Relaxed structures from a DFT study of Al at the coincidence interface of Ru(0001) with bcc Ta(110)

They can include metastable forms and reference structures, such as a clean host or a free molecule. Learned potentials proposed many of the starting structures, and made any amorphous part.

A periodic cell (AlRu83Ta40), relaxed in r2SCAN with the first 22 atoms held:
124
Lattice="-4.0563 7.0257 0 -6.7605 -7.0257 0 -0.5443 -0.341 24.4468" pbc="T T T"
Ta -5.84 -5.061 20.402
Ta -8.843 -3.606 20.443
Ta -6.482 -2.196 20.449
Ta -9.472 -0.865 20.43
Ta -4.063 -0.865 20.43
Ta -7.08 0.648 20.432
Ta -1.671 0.648 20.432
Ta -4.488 1.965 20.402
Ta -7.491 3.42 20.443
Ta -5.131 4.83 20.449
Ru -6.695 -4.581 22.696
Ru -5.197 -2.349 22.712
Ru -7.977 -2.241 22.729
Ru -2.569 -2.241 22.729
Ru -9.255 0.135 22.736
Ru -3.846 0.135 22.736
Ru -7.994 2.344 22.735
Ru -2.585 2.344 22.735
Ru -5.344 2.445 22.696
Ru -3.846 4.677 22.712
Ru -6.494 -0.021 22.759
Ru -1.085 -0.021 22.759
Ru -6.034 -5.835 0.427
Ru -7.417 -3.494 0.422
Ru -4.705 -3.518 0.414
Ru -6.032 -1.182 0.426
Ru -8.752 -1.149 0.418
Ru -3.342 -1.148 0.42
Ru -7.365 1.17 0.444
Ru -4.682 1.191 0.428
Ru -1.957 1.169 0.443
Ru -6.065 3.532 0.423
Ru -3.352 3.51 0.412
Ru -4.679 5.843 0.422
Ru -6.04 -4.274 2.532
Ru -7.387 -1.938 2.526
Ru -4.675 -1.946 2.527
Ru -1.978 -1.937 2.525
Ru -8.733 0.404 2.529
Ru -6.024 0.396 2.533
Ru -3.325 0.404 2.527
Ru -0.615 0.397 2.532
Ru -7.39 2.744 2.53
Ru -1.98 2.743 2.527
Ru -4.689 2.754 2.526
Ru -3.323 5.081 2.538
Ru -6.026 -5.833 4.678
Ru -7.379 -3.497 4.683
Ru -4.676 -3.496 4.681
Ru -8.729 -1.154 4.671
Ru -6.021 -1.152 4.668
Ru -3.323 -1.154 4.671
Ru -7.377 1.192 4.673
Ru -4.673 1.19 4.668
Ru -1.971 1.189 4.67
Ru -6.028 3.529 4.681
Ru -3.324 3.53 4.673
Ru -4.672 5.874 4.668
Ru -6.022 -4.275 6.836
Ru -7.35 -1.939 6.8
Ru -4.658 -1.925 6.822
Ru -1.952 -1.937 6.807
Ru -8.724 0.413 6.802
Ru -6.025 0.416 6.81
Ru -3.314 0.408 6.812
Ru -0.617 0.43 6.802
Ru -7.369 2.765 6.83
Ru -4.673 2.753 6.808
Ru -1.961 2.761 6.817
Ru -3.311 5.098 6.822
Ru -6.023 -5.85 8.932
Ru -4.667 -3.467 8.925
Ru -8.678 -1.156 8.88
Ru -3.26 -1.163 8.908
Ru -6.004 -1.133 8.919
Ru -7.388 1.203 8.914
Ru -4.662 1.187 8.914
Ru -1.986 1.214 8.917
Ru -3.318 3.549 8.893
Ru -4.662 5.901 8.889
Ru -7.372 -3.482 8.95
Ru -6.006 3.537 8.95
Al -9.985 -1.817 10.988
Ru -6.048 0.53 11.032
Ru -5.994 -4.334 11.068
Ru -7.167 -1.973 11.118
Ru -4.586 -1.867 11.058
Ru -3.327 0.348 11.059
Ru -8.708 0.396 11.052
Ru -0.688 0.579 11.075
Ru -4.63 2.702 11.074
Ru -7.433 2.772 11.096
Ru -2.007 2.822 11.119
Ru -5.829 5.04 11.136
Ta -7.431 -4.375 13.371
Ta -5.045 -3 13.356
Ta -8.12 -1.529 13.371
Ta -2.693 -1.51 13.387
Ta -10.937 -0.245 13.359
Ta -5.526 -0.214 13.363
Ta -8.513 1.279 13.386
Ta -3.094 1.297 13.382
Ta -6.104 2.66 13.361
Ta -3.724 3.995 13.384
Ta -5.965 -5.046 15.727
Ta -8.93 -3.663 15.729
Ta -6.517 -2.248 15.741
Ta -9.486 -0.841 15.734
Ta -4.084 -0.843 15.731
Ta -7.034 0.547 15.733
Ta -1.625 0.552 15.742
Ta -4.616 1.978 15.736
Ta -7.571 3.366 15.733
Ta -5.159 4.776 15.743
Ta -7.41 -4.348 18.052
Ta -5.006 -2.923 18.072
Ta -7.968 -1.547 18.07
Ta -2.561 -1.545 18.069
Ta -10.957 -0.12 18.07
Ta -5.553 -0.116 18.066
Ta -8.506 1.282 18.069
Ta -3.1 1.281 18.074
Ta -6.06 2.681 18.055
Ta -3.653 4.101 18.073

A periodic cell (AlRu83Ta40), relaxed in r2SCAN with the first 22 atoms held:
124
Lattice="-4.0563 7.0257 0 -6.7605 -7.0257 0 -0.5443 -0.341 24.4468" pbc="T T T"
Ta -5.84 -5.061 20.402
Ta -8.843 -3.606 20.443
Ta -6.482 -2.196 20.449
Ta -9.472 -0.865 20.43
Ta -4.063 -0.865 20.43
Ta -7.08 0.648 20.432
Ta -1.671 0.648 20.432
Ta -4.488 1.965 20.402
Ta -7.491 3.42 20.443
Ta -5.131 4.83 20.449
Ru -6.695 -4.581 22.696
Ru -5.197 -2.349 22.712
Ru -7.977 -2.241 22.729
Ru -2.569 -2.241 22.729
Ru -9.255 0.135 22.736
Ru -3.846 0.135 22.736
Ru -7.994 2.344 22.735
Ru -2.585 2.344 22.735
Ru -5.344 2.445 22.696
Ru -3.846 4.677 22.712
Ru -6.494 -0.021 22.759
Ru -1.085 -0.021 22.759
Ru -6.05 -5.846 0.427
Ru -7.435 -3.507 0.419
Ru -4.722 -3.529 0.414
Ru -8.768 -1.16 0.421
Ru -6.049 -1.193 0.426
Ru -3.361 -1.16 0.421
Ru -7.382 1.157 0.443
Ru -4.699 1.18 0.427
Ru -1.974 1.16 0.441
Ru -6.083 3.52 0.421
Ru -3.369 3.496 0.41
Ru -4.698 5.832 0.425
Ru -6.072 -4.293 2.53
Ru -7.42 -1.958 2.523
Ru -4.706 -1.965 2.524
Ru -2.011 -1.958 2.522
Ru -8.764 0.383 2.531
Ru -6.056 0.376 2.536
Ru -3.356 0.385 2.528
Ru -0.646 0.376 2.531
Ru -7.42 2.721 2.53
Ru -4.72 2.732 2.528
Ru -2.011 2.723 2.541
Ru -3.353 5.062 2.523
Ru -6.072 -5.867 4.676
Ru -7.424 -3.528 4.678
Ru -4.721 -3.525 4.673
Ru -8.778 -1.183 4.682
Ru -6.07 -1.182 4.673
Ru -3.37 -1.187 4.67
Ru -7.426 1.156 4.674
Ru -4.722 1.159 4.674
Ru -2.017 1.157 4.668
Ru -6.075 3.498 4.674
Ru -3.372 3.502 4.669
Ru -4.719 5.842 4.668
Ru -6.066 -4.319 6.813
Ru -7.425 -1.969 6.803
Ru -4.727 -1.97 6.814
Ru -2.014 -1.976 6.807
Ru -8.793 0.366 6.832
Ru -6.086 0.381 6.822
Ru -3.385 0.369 6.802
Ru -0.675 0.381 6.807
Ru -7.436 2.719 6.824
Ru -4.726 2.709 6.808
Ru -2.028 2.719 6.826
Ru -3.372 5.068 6.806
Ru -6.113 -5.883 8.941
Ru -7.422 -3.551 8.893
Ru -4.736 -3.514 8.929
Ru -8.765 -1.221 8.922
Ru -6.085 -1.185 8.919
Ru -3.355 -1.208 8.899
Ru -4.743 1.14 8.937
Ru -7.463 1.161 8.927
Ru -2.058 1.16 8.893
Ru -6.073 3.467 8.919
Ru -3.395 3.505 8.894
Ru -4.733 5.848 8.913
Al -2.092 2.802 11.024
Ru -5.987 4.966 11.03
Ru -6.03 -4.365 11.094
Ru -7.347 -2.039 11.056
Ru -4.689 -1.883 11.065
Ru -8.852 0.315 11.066
Ru -3.45 0.307 11.057
Ru -6.201 0.396 11.089
Ru -0.799 0.423 11.119
Ru -4.722 2.63 11.106
Ru -7.466 2.758 11.073
Ru -3.392 5.197 11.087
Ta -7.329 -4.248 13.37
Ta -4.937 -2.909 13.367
Ta -7.963 -1.415 13.38
Ta -2.549 -1.395 13.362
Ta -10.781 -0.079 13.414
Ta -5.375 -0.086 13.392
Ta -8.375 1.365 13.364
Ta -2.961 1.37 13.356
Ta -6.019 2.776 13.36
Ta -3.61 4.113 13.356
Ta -5.871 -4.975 15.74
Ta -8.842 -3.585 15.726
Ta -6.43 -2.173 15.736
Ta -9.395 -0.776 15.733
Ta -3.988 -0.763 15.728
Ta -1.537 0.633 15.745
Ta -4.525 2.06 15.721
Ta -7.49 3.439 15.728
Ta -5.085 4.861 15.739
Ta -6.938 0.627 15.752
Ta -6.017 2.721 18.049
Ta -7.37 -4.306 18.053
Ta -4.962 -2.885 18.07
Ta -7.919 -1.504 18.071
Ta -2.514 -1.502 18.072
Ta -10.914 -0.079 18.069
Ta -5.503 -0.077 18.069
Ta -8.463 1.325 18.077
Ta -3.054 1.327 18.07
Ta -3.611 4.14 18.07

A periodic cell (AlRu83Ta40), relaxed in r2SCAN with the first 22 atoms held:
124
Lattice="-4.0563 7.0257 0 -6.7605 -7.0257 0 -0.5443 -0.341 24.4468" pbc="T T T"
Ta -5.84 -5.061 20.402
Ta -8.843 -3.606 20.443
Ta -6.482 -2.196 20.449
Ta -9.472 -0.865 20.43
Ta -4.063 -0.865 20.43
Ta -7.08 0.648 20.432
Ta -1.671 0.648 20.432
Ta -4.488 1.965 20.402
Ta -7.491 3.42 20.443
Ta -5.131 4.83 20.449
Ru -6.695 -4.581 22.696
Ru -5.197 -2.349 22.712
Ru -7.977 -2.241 22.729
Ru -2.569 -2.241 22.729
Ru -9.255 0.135 22.736
Ru -3.846 0.135 22.736
Ru -7.994 2.344 22.735
Ru -2.585 2.344 22.735
Ru -5.344 2.445 22.696
Ru -3.846 4.677 22.712
Ru -6.494 -0.021 22.759
Ru -1.085 -0.021 22.759
Ru -6.04 -5.843 0.424
Ru -7.424 -3.502 0.42
Ru -4.711 -3.524 0.412
Ru -8.756 -1.157 0.433
Ru -6.039 -1.189 0.423
Ru -3.349 -1.154 0.422
Ru -7.37 1.161 0.441
Ru -4.689 1.183 0.431
Ru -1.962 1.164 0.448
Ru -6.071 3.524 0.421
Ru -3.359 3.502 0.413
Ru -4.686 5.837 0.423
Ru -6.051 -4.285 2.527
Ru -4.686 -1.958 2.523
Ru -7.399 -1.95 2.53
Ru -1.992 -1.949 2.525
Ru -8.745 0.393 2.535
Ru -6.037 0.384 2.543
Ru -3.335 0.392 2.534
Ru -0.626 0.384 2.546
Ru -7.4 2.734 2.527
Ru -4.701 2.739 2.53
Ru -1.992 2.732 2.54
Ru -3.335 5.071 2.529
Ru -6.046 -5.845 4.664
Ru -7.393 -3.523 4.666
Ru -4.693 -3.511 4.687
Ru -8.747 -1.171 4.696
Ru -6.034 -1.168 4.664
Ru -3.339 -1.174 4.675
Ru -7.391 1.175 4.664
Ru -4.693 1.172 4.674
Ru -1.987 1.174 4.681
Ru -6.043 3.513 4.681
Ru -3.342 3.509 4.667
Ru -4.695 5.856 4.667
Ru -6.042 -4.292 6.824
Ru -7.381 -1.96 6.777
Ru -1.973 -1.959 6.817
Ru -4.683 -1.946 6.824
Ru -8.752 0.385 6.785
Ru -6.05 0.395 6.823
Ru -3.341 0.386 6.812
Ru -0.639 0.396 6.814
Ru -7.395 2.737 6.825
Ru -4.683 2.733 6.822
Ru -1.987 2.75 6.83
Ru -3.335 5.08 6.783
Ru -6.064 -5.853 8.928
Ru -4.694 -3.5 8.934
Al -8.684 -1.192 8.934
Ru -6.026 -1.152 8.935
Ru -3.29 -1.186 8.909
Ru -7.406 1.181 8.928
Ru -4.691 1.173 8.92
Ru -2.009 1.186 8.924
Ru -6.037 3.493 8.932
Ru -3.332 3.534 8.941
Ru -4.69 5.875 8.925
Ru -7.382 -3.543 8.952
Ru -6.097 0.466 11.04
Ru -5.995 -4.39 11.073
Ru -9.997 -1.887 11.083
Ru -4.603 -1.885 11.051
Ru -8.768 0.291 11.093
Ru -3.369 0.335 11.059
Ru -0.706 0.47 11.057
Ru -4.653 2.653 11.082
Ru -7.425 2.781 11.086
Ru -2.021 2.772 11.087
Ru -5.884 4.997 11.087
Ru -7.175 -2.066 11.187
Ta -3.686 4.073 13.348
Ta -7.418 -4.333 13.358
Ta -5.034 -2.951 13.353
Ta -8.073 -1.475 13.39
Ta -2.649 -1.479 13.373
Ta -10.881 -0.164 13.384
Ta -5.471 -0.165 13.373
Ta -8.468 1.331 13.361
Ta -3.047 1.327 13.371
Ta -6.068 2.7 13.352
Ta -5.935 -5.006 15.729
Ta -8.896 -3.626 15.723
Ta -9.459 -0.803 15.732
Ta -4.051 -0.805 15.725
Ta -6.997 0.588 15.734
Ta -1.591 0.586 15.741
Ta -4.584 2.018 15.726
Ta -7.546 3.4 15.722
Ta -5.14 4.816 15.741
Ta -6.487 -2.21 15.753
Ta -6.042 2.701 18.049
Ta -7.395 -4.325 18.053
Ta -4.989 -2.907 18.071
Ta -7.953 -1.527 18.072
Ta -2.544 -1.525 18.07
Ta -10.945 -0.097 18.07
Ta -5.535 -0.099 18.067
Ta -8.49 1.302 18.071
Ta -3.083 1.302 18.07
Ta -3.638 4.12 18.069

A periodic cell (AlRu83Ta40), relaxed in r2SCAN with the first 22 atoms held:
124
Lattice="-4.0563 7.0257 0 -6.7605 -7.0257 0 -0.5443 -0.341 24.4468" pbc="T T T"
Ta -5.84 -5.061 20.402
Ta -8.843 -3.606 20.443
Ta -6.482 -2.196 20.449
Ta -9.472 -0.865 20.43
Ta -4.063 -0.865 20.43
Ta -7.08 0.648 20.432
Ta -1.671 0.648 20.432
Ta -4.488 1.965 20.402
Ta -7.491 3.42 20.443
Ta -5.131 4.83 20.449
Ru -6.695 -4.581 22.696
Ru -5.197 -2.349 22.712
Ru -7.977 -2.241 22.729
Ru -2.569 -2.241 22.729
Ru -9.255 0.135 22.736
Ru -3.846 0.135 22.736
Ru -7.994 2.344 22.735
Ru -2.585 2.344 22.735
Ru -5.344 2.445 22.696
Ru -3.846 4.677 22.712
Ru -6.494 -0.021 22.759
Ru -1.085 -0.021 22.759
Ru -6.043 -5.841 0.425
Ru -7.427 -3.5 0.418
Ru -4.713 -3.522 0.417
Ru -8.761 -1.153 0.417
Ru -6.043 -1.188 0.428
Ru -3.35 -1.153 0.424
Ru -7.374 1.163 0.444
Ru -4.69 1.185 0.425
Ru -1.966 1.163 0.441
Ru -6.074 3.527 0.419
Ru -3.361 3.503 0.426
Ru -4.689 5.837 0.424
Ru -6.056 -4.284 2.529
Ru -4.691 -1.955 2.528
Ru -7.405 -1.949 2.534
Ru -1.995 -1.949 2.537
Ru -8.747 0.395 2.529
Ru -6.041 0.383 2.534
Ru -3.341 0.394 2.542
Ru -0.633 0.385 2.53
Ru -7.407 2.732 2.526
Ru -4.705 2.743 2.534
Ru -1.998 2.732 2.533
Ru -3.339 5.07 2.529
Ru -6.05 -5.852 4.676
Ru -7.399 -3.512 4.671
Ru -4.701 -3.511 4.678
Ru -8.751 -1.166 4.667
Ru -6.05 -1.17 4.675
Ru -3.344 -1.17 4.68
Ru -7.404 1.172 4.676
Ru -4.701 1.169 4.663
Ru -1.992 1.168 4.669
Ru -6.056 3.514 4.668
Ru -3.348 3.514 4.699
Ru -4.701 5.863 4.663
Ru -6.048 -4.294 6.821
Ru -7.391 -1.959 6.818
Ru -1.98 -1.961 6.816
Ru -4.695 -1.948 6.814
Ru -8.758 0.386 6.818
Ru -6.058 0.396 6.813
Ru -3.347 0.392 6.82
Ru -0.652 0.399 6.813
Ru -7.404 2.738 6.824
Ru -4.696 2.731 6.787
Ru -2.002 2.743 6.796
Ru -3.345 5.078 6.787
Ru -6.064 -5.864 8.924
Ru -7.392 -3.514 8.936
Ru -4.709 -3.498 8.925
Ru -8.711 -1.187 8.916
Ru -6.04 -1.15 8.921
Ru -3.31 -1.187 8.908
Ru -4.708 1.149 8.931
Ru -7.435 1.171 8.927
Ru -2.023 1.17 8.931
Ru -6.057 3.507 8.934
Ru -4.714 5.886 8.929
Al -3.377 3.535 8.971
Ru -6.016 -4.354 11.067
Ru -7.267 -2.013 11.078
Ru -10.059 -1.85 11.116
Ru -4.647 -1.885 11.063
Ru -8.801 0.344 11.058
Ru -3.401 0.333 11.068
Ru -6.126 0.463 11.052
Ru -0.728 0.478 11.068
Ru -4.676 2.666 11.13
Ru -7.447 2.776 11.073
Ru -2.039 2.816 11.13
Ru -5.925 5 11.08
Ta -7.417 -4.32 13.346
Ta -6.055 2.705 13.346
Ta -5.005 -2.963 13.355
Ta -8.04 -1.478 13.385
Ta -2.635 -1.468 13.375
Ta -10.853 -0.158 13.383
Ta -5.451 -0.166 13.376
Ta -8.442 1.325 13.367
Ta -3.041 1.319 13.38
Ta -3.656 4.065 13.366
Ta -5.923 -5.009 15.727
Ta -8.884 -3.628 15.734
Ta -6.477 -2.21 15.739
Ta -9.443 -0.808 15.729
Ta -4.039 -0.803 15.728
Ta -6.986 0.589 15.74
Ta -1.579 0.585 15.742
Ta -4.574 2.021 15.729
Ta -7.536 3.402 15.726
Ta -5.128 4.819 15.742
Ta -7.39 -4.327 18.053
Ta -4.986 -2.904 18.069
Ta -7.946 -1.526 18.071
Ta -2.54 -1.525 18.069
Ta -10.938 -0.098 18.068
Ta -5.53 -0.096 18.068
Ta -8.486 1.304 18.069
Ta -3.078 1.304 18.072
Ta -6.04 2.702 18.052
Ta -3.633 4.121 18.071

A periodic cell (AlRu83Ta40), relaxed in r2SCAN with the first 22 atoms held:
124
Lattice="-4.0563 7.0257 0 -6.7605 -7.0257 0 -0.5443 -0.341 24.4468" pbc="T T T"
Ta -5.84 -5.061 20.402
Ta -8.843 -3.606 20.443
Ta -6.482 -2.196 20.449
Ta -9.472 -0.865 20.43
Ta -4.063 -0.865 20.43
Ta -7.08 0.648 20.432
Ta -1.671 0.648 20.432
Ta -4.488 1.965 20.402
Ta -7.491 3.42 20.443
Ta -5.131 4.83 20.449
Ru -6.695 -4.581 22.696
Ru -5.197 -2.349 22.712
Ru -7.977 -2.241 22.729
Ru -2.569 -2.241 22.729
Ru -9.255 0.135 22.736
Ru -3.846 0.135 22.736
Ru -7.994 2.344 22.735
Ru -2.585 2.344 22.735
Ru -5.344 2.445 22.696
Ru -3.846 4.677 22.712
Ru -6.494 -0.021 22.759
Ru -1.085 -0.021 22.759
Ru -6.049 -5.849 0.428
Ru -7.432 -3.509 0.42
Ru -4.721 -3.532 0.416
Ru -8.767 -1.162 0.419
Ru -6.047 -1.197 0.426
Ru -3.358 -1.16 0.418
Ru -7.38 1.154 0.444
Ru -4.696 1.177 0.424
Ru -1.973 1.153 0.44
Ru -6.081 3.517 0.421
Ru -3.369 3.494 0.414
Ru -4.695 5.83 0.426
Ru -6.069 -4.297 2.53
Ru -7.416 -1.963 2.526
Ru -4.703 -1.971 2.522
Ru -2.006 -1.963 2.524
Ru -8.761 0.378 2.531
Ru -6.051 0.368 2.533
Ru -3.353 0.378 2.543
Ru -0.644 0.369 2.533
Ru -7.417 2.717 2.527
Ru -4.715 2.727 2.53
Ru -2.01 2.717 2.526
Ru -3.351 5.054 2.525
Ru -6.067 -5.875 4.667
Ru -7.42 -3.533 4.677
Ru -4.72 -3.536 4.673
Ru -8.774 -1.194 4.678
Ru -6.067 -1.192 4.678
Ru -3.364 -1.194 4.672
Ru -7.423 1.149 4.668
Ru -2.012 1.15 4.668
Ru -4.717 1.153 4.665
Ru -6.069 3.49 4.673
Ru -3.366 3.494 4.686
Ru -4.713 5.833 4.679
Ru -6.072 -4.328 6.821
Ru -7.413 -1.983 6.82
Ru -4.723 -1.978 6.802
Ru -1.998 -1.99 6.8
Ru -8.785 0.361 6.82
Ru -6.089 0.363 6.802
Ru -3.376 0.361 6.821
Ru -0.67 0.366 6.806
Ru -7.426 2.708 6.82
Ru -4.718 2.703 6.818
Ru -2.022 2.715 6.81
Ru -3.372 5.048 6.829
Ru -6.105 -5.903 8.936
Ru -7.423 -3.563 8.913
Ru -4.728 -3.528 8.916
Ru -8.757 -1.216 8.906
Ru -6.072 -1.187 8.932
Ru -3.346 -1.224 8.882
Ru -7.458 1.148 8.922
Ru -4.748 1.123 8.905
Ru -2.041 1.154 8.888
Ru -6.068 3.458 8.92
Ru -3.383 3.486 8.945
Ru -4.732 5.839 8.937
Al -3.427 0.242 10.984
Ru -6.022 -4.363 11.083
Ru -7.338 -2.091 11.054
Ru -4.708 -1.96 11.054
Ru -8.855 0.305 11.058
Ru -6.248 0.378 11.11
Ru -0.806 0.403 11.118
Ru -4.691 2.607 11.115
Ru -7.448 2.749 11.058
Ru -2.056 2.732 11.073
Ru -5.926 4.896 11.087
Ru -3.333 5.123 11.068
Ta -7.36 -4.257 13.354
Ta -4.953 -2.899 13.373
Ta -7.962 -1.397 13.369
Ta -2.568 -1.379 13.357
Ta -10.791 -0.103 13.398
Ta -5.362 -0.072 13.38
Ta -8.388 1.382 13.358
Ta -2.964 1.425 13.389
Ta -6.031 2.781 13.365
Ta -3.606 4.119 13.372
Ta -5.887 -4.961 15.734
Ta -8.845 -3.57 15.736
Ta -6.431 -2.157 15.735
Ta -9.394 -0.755 15.733
Ta -3.992 -0.757 15.73
Ta -6.945 0.638 15.741
Ta -1.543 0.644 15.74
Ta -4.529 2.068 15.732
Ta -7.496 3.449 15.723
Ta -5.081 4.867 15.739
Ta -6.019 2.728 18.05
Ta -7.37 -4.298 18.054
Ta -4.962 -2.88 18.069
Ta -7.922 -1.499 18.068
Ta -2.514 -1.498 18.071
Ta -10.916 -0.07 18.066
Ta -5.506 -0.07 18.065
Ta -8.464 1.33 18.075
Ta -3.056 1.33 18.075
Ta -3.61 4.148 18.073

A periodic cell (AlRu83Ta40), relaxed in r2SCAN with the first 22 atoms held:
124
Lattice="-4.0563 7.0257 0 -6.7605 -7.0257 0 -0.5443 -0.341 24.4468" pbc="T T T"
Ta -5.84 -5.061 20.402
Ta -8.843 -3.606 20.443
Ta -6.482 -2.196 20.449
Ta -9.472 -0.865 20.43
Ta -4.063 -0.865 20.43
Ta -7.08 0.648 20.432
Ta -1.671 0.648 20.432
Ta -4.488 1.965 20.402
Ta -7.491 3.42 20.443
Ta -5.131 4.83 20.449
Ru -6.695 -4.581 22.696
Ru -5.197 -2.349 22.712
Ru -7.977 -2.241 22.729
Ru -2.569 -2.241 22.729
Ru -9.255 0.135 22.736
Ru -3.846 0.135 22.736
Ru -7.994 2.344 22.735
Ru -2.585 2.344 22.735
Ru -5.344 2.445 22.696
Ru -3.846 4.677 22.712
Ru -6.494 -0.021 22.759
Ru -1.085 -0.021 22.759
Ru -6.038 -5.839 0.427
Ru -7.42 -3.499 0.422
Ru -4.708 -3.521 0.414
Ru -8.754 -1.153 0.419
Ru -6.036 -1.187 0.427
Ru -3.346 -1.152 0.42
Ru -7.368 1.165 0.443
Ru -4.685 1.188 0.424
Ru -1.96 1.166 0.444
Ru -6.068 3.527 0.419
Ru -3.357 3.504 0.412
Ru -4.684 5.839 0.425
Ru -6.046 -4.281 2.53
Ru -4.681 -1.954 2.523
Ru -7.394 -1.944 2.526
Ru -1.984 -1.944 2.525
Ru -8.738 0.397 2.531
Ru -6.03 0.388 2.531
Ru -3.33 0.395 2.527
Ru -0.623 0.387 2.534
Ru -7.394 2.734 2.527
Ru -4.694 2.745 2.543
Ru -1.987 2.735 2.528
Ru -3.33 5.073 2.522
Ru -6.036 -5.847 4.672
Ru -7.387 -3.508 4.673
Ru -4.686 -3.506 4.673
Ru -8.738 -1.164 4.672
Ru -6.034 -1.167 4.669
Ru -3.33 -1.167 4.67
Ru -7.388 1.178 4.679
Ru -4.683 1.178 4.666
Ru -1.979 1.176 4.68
Ru -6.038 3.518 4.674
Ru -3.333 3.52 4.673
Ru -4.679 5.862 4.681
Ru -6.029 -4.288 6.819
Ru -7.372 -1.952 6.813
Ru -4.669 -1.942 6.818
Ru -1.961 -1.949 6.809
Ru -8.733 0.396 6.82
Ru -6.041 0.403 6.801
Ru -3.321 0.39 6.803
Ru -0.634 0.404 6.827
Ru -7.388 2.739 6.814
Ru -4.676 2.737 6.826
Ru -1.974 2.743 6.811
Ru -3.32 5.092 6.807
Ru -6.035 -5.853 8.921
Ru -7.38 -3.516 8.93
Ru -4.687 -3.489 8.922
Ru -8.692 -1.175 8.903
Ru -3.285 -1.181 8.895
Ru -6.013 -1.148 8.913
Ru -7.403 1.199 8.936
Ru -4.684 1.164 8.9
Ru -2.01 1.199 8.933
Ru -6.028 3.505 8.91
Ru -3.328 3.547 8.894
Ru -4.666 5.866 8.929
Ru -0.687 0.501 11.049
Al -4.616 2.649 11.025
Ru -6.007 -4.341 11.07
Ru -7.239 -1.982 11.083
Ru -10.023 -1.87 11.055
Ru -4.619 -1.881 11.054
Ru -8.777 0.327 11.065
Ru -3.308 0.279 11.079
Ru -6.111 0.457 11.072
Ru -7.443 2.775 11.099
Ru -2.005 2.801 11.104
Ru -5.89 5.016 11.116
Ta -3.687 4.056 13.349
Ta -7.419 -4.338 13.366
Ta -5.028 -2.971 13.353
Ta -8.064 -1.491 13.386
Ta -2.661 -1.499 13.405
Ta -10.893 -0.189 13.371
Ta -5.476 -0.171 13.38
Ta -8.472 1.306 13.381
Ta -3.044 1.309 13.363
Ta -6.106 2.686 13.373
Ta -5.943 -5.02 15.73
Ta -8.905 -3.641 15.718
Ta -6.496 -2.223 15.748
Ta -9.462 -0.821 15.73
Ta -4.056 -0.81 15.733
Ta -7.006 0.576 15.745
Ta -1.592 0.57 15.74
Ta -4.59 2.004 15.725
Ta -7.558 3.391 15.736
Ta -5.139 4.796 15.743
Ta -7.4 -4.332 18.05
Ta -4.994 -2.912 18.073
Ta -7.957 -1.53 18.071
Ta -2.547 -1.53 18.073
Ta -10.946 -0.107 18.071
Ta -5.539 -0.105 18.07
Ta -8.496 1.296 18.071
Ta -3.085 1.297 18.071
Ta -6.046 2.694 18.052
Ta -3.642 4.112 18.069
